Relaxed point defects in MgTa2O6 (P42/mnm)

Each is one defect in a periodic cell, named by the atoms that it adds and removes. Nearby atoms may have rearranged, and its site needn't be the most stable one. Unless it was free, the lattice is the bulk crystal's, which may come from another functional.

One O vacancy (Mg10O59Ta20, charge +2), loosely relaxed in r2SCAN:
89
Lattice="0 4.7242 9.1907 9.4484 -4.7242 0 4.7242 9.4484 0" pbc="T T T"
O 3.318 -1.426 0.015
Mg 4.74 0.059 0.002
O 6.188 1.475 0.001
O 7.961 3.28 0
Mg 13.994 4.544 -0.001
O 6.211 6.239 0.015
O 10.914 6.177 0.001
Ta 7.076 -2.359 1.532
Ta 11.747 2.3 1.511
Ta 7.097 2.37 1.542
O 10.392 -1.003 1.625
O 5.683 -0.944 1.614
O 8.482 0.944 1.623
O 3.741 0.967 1.623
O 10.39 3.737 1.597
O 5.623 3.755 1.606
O 3.731 5.596 1.599
O 8.497 5.698 1.608
O 13.268 5.698 1.555
Ta 7.152 7.147 1.554
O 5.722 8.565 1.554
Ta 2.484 2.483 1.803
O 3.337 8.023 2.911
O 8.03 -1.425 3
O 1.426 1.425 2.988
O 6.127 1.423 2.994
O 10.844 1.366 2.977
O 8.023 3.332 2.977
Ta 9.456 4.718 3.046
O 10.875 6.104 2.968
O 6.149 6.203 2.994
O 8.054 8.062 3.009
Ta 4.703 9.435 3.028
Ta 4.759 0.014 3.07
Ta 9.407 -0.024 3.07
Ta 4.819 4.831 3.061
O 3.346 3.349 3.161
Mg 11.792 2.336 4.479
O 3.83 0.904 4.611
O 8.548 0.887 4.621
Mg 7.084 2.36 4.595
O 0.89 3.822 4.625
O 10.327 3.803 4.576
O 5.647 3.855 4.59
O 3.847 5.644 4.583
O 8.545 5.618 4.585
O 13.305 5.645 4.568
Mg 7.115 7.128 4.615
Mg 11.806 7.07 4.581
O 10.347 8.55 4.603
O 5.651 8.589 4.575
Mg 2.37 2.374 4.696
O 3.338 8.069 5.999
Ta 4.748 4.725 6.131
Ta 9.405 4.703 6.116
Ta 4.82 9.541 6.113
Ta 9.444 9.456 6.143
Ta 9.437 -0.018 6.156
O 6.145 1.393 6.216
O 10.873 1.416 6.201
O 3.327 3.343 6.223
O 8.034 3.297 6.196
O 6.129 6.149 6.198
O 10.849 6.097 6.157
O 12.785 8.015 6.246
O 8.026 8.064 6.225
O 6.144 10.914 6.235
Ta 2.485 7.216 7.374
O 8.535 0.964 7.634
O 10.4 3.726 7.562
O 0.99 3.831 7.64
O 5.687 3.784 7.582
O 3.745 5.703 7.57
O 8.49 5.671 7.571
Ta 11.746 7.028 7.608
Ta 7.087 7.074 7.648
O 5.615 8.472 7.57
O 10.392 8.464 7.581
O 3.719 10.305 7.568
O 8.498 10.426 7.589
Ta 7.079 2.357 7.651
Ta 7.141 11.866 7.703
O 7.971 3.264 9.19
Mg 9.446 4.673 9.188
O 10.868 6.136 9.173
O 2.992 7.728 9.186
O 12.673 7.87 9.169
Mg 9.442 9.442 9.189
Mg 4.759 9.483 9.183

One O vacancy (Mg10O59Ta20, charge +1, atomic moments summing to 0.5 μB), loosely relaxed in r2SCAN:
89
Lattice="0 4.7242 9.1907 9.4484 -4.7242 0 4.7242 9.4484 0" pbc="T T T"
O 3.27 -1.464 0.007
Mg 0.039 0.031 0.008
O 12.7 3.226 0.003
O 6.183 6.205 0.017
Ta 7.072 -2.358 1.529
Ta 7.086 2.348 1.541
Ta 11.735 2.286 1.477
Ta 2.479 2.484 1.465
Ta 7.117 7.106 1.546
O 5.668 -0.954 1.6
O 10.404 -1.015 1.639
O 8.495 0.93 1.593
O 3.722 0.955 1.649
O 5.654 3.745 1.609
O 10.403 3.741 1.603
O 3.737 5.636 1.606
O 8.489 5.67 1.605
O 13.263 5.707 1.625
O 5.722 8.545 1.632
O 8.012 -1.407 2.986
O 6.133 1.394 2.983
O 10.841 1.375 2.974
O 3.28 3.273 3.036
O 8.038 3.302 2.977
O 6.109 6.135 2.976
O 10.863 6.107 2.968
O 3.294 7.984 2.986
O 8.06 8.016 3.003
Ta 4.603 9.334 3.036
Ta 4.723 -0.001 3.061
Ta 9.417 -0.021 3.063
Ta 4.739 4.739 3.056
Ta 9.441 4.714 3.051
O 13.321 5.65 4.55
O 3.807 0.891 4.598
O 8.554 0.882 4.595
Mg 11.787 2.323 4.569
Mg 7.088 2.351 4.591
O 0.889 3.788 4.593
O 5.623 3.815 4.588
O 10.344 3.812 4.584
O 3.822 5.602 4.59
O 8.552 5.61 4.584
Mg 7.095 7.092 4.595
Mg 11.801 7.068 4.572
O 5.662 8.598 4.55
O 10.342 8.55 4.597
Mg 2.436 2.431 4.673
Ta 9.452 -0.033 6.141
Ta 4.756 4.726 6.139
Ta 9.452 4.708 6.13
Ta 4.741 9.442 6.131
Ta 9.442 9.438 6.139
O 6.127 1.4 6.2
O 10.864 1.39 6.16
O 3.334 3.328 6.247
O 8.046 3.3 6.197
O 6.138 6.142 6.183
O 10.862 6.121 6.191
O 3.328 8.045 6.151
O 8.05 8.03 6.206
O 12.757 8.03 6.177
O 6.148 10.872 6.197
O 8.504 0.938 7.574
Ta 7.089 2.344 7.634
O 0.954 3.769 7.586
O 5.696 3.772 7.581
O 10.41 3.76 7.564
O 3.789 5.687 7.572
O 8.488 5.662 7.573
Ta 2.347 7.049 7.584
Ta 7.099 7.071 7.649
Ta 11.823 7.092 7.608
O 5.695 8.503 7.559
O 10.409 8.484 7.581
O 3.786 10.407 7.557
O 8.491 10.39 7.593
Ta 7.09 11.791 7.656
O 3.301 8.014 9.12
O 7.983 3.242 9.183
Mg 4.72 4.723 9.185
Mg 9.427 4.679 9.177
O 10.893 6.141 9.158
O 1.505 6.219 9.152
O 6.177 6.188 9.184
O 7.984 7.973 9.189
Mg 9.451 9.438 9.189
Mg 4.764 9.477 9.177
O 10.921 10.893 9.188
